Relaxed structures: Im-3m Cs(110) on R-3m B6P(10-11)

1 cell of Cs(110) on 1 of B6P(10-11), with [1-11] along [1-10-1]; the film is strained by −1.3% and −3.1% in the plane and +1.2% along its normal. The learned potential PET-MAD placed the film on the substrate, for up to three pairs of terminations. DFT then relaxed up to 6 Å on each side of the interface, with the rest of the substrate held and the rest of the film rigid, and the same atoms of each slab alone.

The interface (48 B, 3 Cs and 8 P atoms), relaxed in r2SCAN+rVV10:
59
Lattice="5.2341 0 0 1.8268 4.905 0 0 0 43.2" pbc="T T F"
P 6.282 4.36 7.045
B 3.554 2.469 7.834
B 2.199 1.526 7.891
B 3.708 0.77 8.242
B 2.019 3.204 8.243
B 4.657 2.037 9.116
B 3.535 3.653 9.116
B 2.183 0.376 9.188
B 1.116 1.918 9.187
B 3.676 0.843 10.021
B 2.073 3.152 10.022
B 3.642 2.53 10.485
B 2.183 1.517 10.67
P 6.324 4.393 11.075
P 4.639 3.222 11.961
B 1.724 1.198 12.333
B 0.253 0.176 12.541
B 5.463 1.857 13.009
B 3.647 4.471 13.009
B 2.794 0.799 13.821
B 1.724 2.339 13.821
B 4.513 0.641 13.943
B 2.176 4.006 13.943
B 5.487 1.874 14.754
B 3.671 4.488 14.754
B 1.82 1.264 15.222
B 0.349 0.242 15.43
P 4.496 3.123 15.802
P 2.812 1.953 16.699
B 6.958 4.834 17.071
B 5.487 3.812 17.279
B 3.636 0.588 17.747
B 1.82 3.202 17.747
B 5.131 1.07 18.559
B 2.794 4.435 18.559
B 5.583 2.737 18.68
B 4.513 4.277 18.68
B 3.66 0.605 19.492
B 1.845 3.219 19.492
B 7.054 4.9 19.96
B 5.583 3.878 20.168
P 2.675 1.859 20.537
P 0.99 0.688 21.425
B 5.125 3.559 21.83
B 3.664 2.547 22.016
B 5.235 1.915 22.484
B 3.625 4.241 22.484
B 6.186 3.162 23.314
B 5.126 4.692 23.314
B 3.761 1.432 23.386
B 2.653 3.031 23.388
B 5.272 1.889 24.258
B 3.62 4.289 24.259
B 3.749 2.613 24.693
B 5.122 3.55 24.651
P 0.941 0.657 25.435
Cs 3.545 0.55 27.558
Cs 2.581 3.637 31.87
Cs 4.286 1.183 36.272

The slab of R-3m B6P(10-11) alone (48 B and 8 P atoms), relaxed in r2SCAN+rVV10:
56
Lattice="5.2341 0 0 1.8268 4.905 0 0 0 32" pbc="T T F"
P 6.282 4.36 6.797
B 2.199 1.526 7.643
B 3.554 2.469 7.586
B 3.708 0.77 7.994
B 2.019 3.204 7.996
B 2.183 0.376 8.941
B 1.116 1.918 8.94
B 4.657 2.037 8.868
B 3.535 3.653 8.868
B 3.676 0.843 9.774
B 2.073 3.152 9.775
B 3.642 2.53 10.237
B 2.183 1.517 10.422
P 6.324 4.393 10.827
P 4.639 3.222 11.714
B 1.724 1.198 12.086
B 0.253 0.176 12.294
B 5.463 1.857 12.761
B 3.647 4.471 12.761
B 2.794 0.799 13.573
B 1.724 2.339 13.573
B 4.513 0.641 13.695
B 2.176 4.006 13.695
B 5.487 1.874 14.507
B 3.671 4.488 14.507
B 1.82 1.264 14.975
B 0.349 0.242 15.182
P 4.496 3.123 15.554
P 2.812 1.953 16.452
B 6.958 4.834 16.824
B 5.487 3.812 17.032
B 3.636 0.588 17.5
B 1.82 3.202 17.5
B 5.131 1.07 18.311
B 2.794 4.435 18.311
B 5.583 2.737 18.433
B 4.513 4.277 18.433
B 3.66 0.605 19.245
B 1.845 3.219 19.245
B 7.054 4.9 19.712
B 5.583 3.878 19.92
P 2.677 1.86 20.291
P 0.991 0.688 21.18
B 5.105 3.546 21.564
B 3.66 2.542 21.772
B 5.232 1.912 22.24
B 3.618 4.235 22.24
B 3.787 1.397 23.14
B 2.632 3.061 23.14
B 6.164 3.168 23.056
B 5.121 4.67 23.056
B 5.295 1.864 24.049
B 3.595 4.311 24.049
B 5.017 3.485 24.324
B 3.595 2.497 24.503
P 1.315 0.913 25.235

The strained slab of Im-3m Cs(110) alone (3 Cs atoms), relaxed in r2SCAN+rVV10:
3
Lattice="5.2341 0 0 1.8268 4.905 0 0 0 22.4" pbc="T T F"
Cs 4.301 1.2 6.795
Cs 2.597 3.652 11.203
Cs 4.302 1.198 15.605
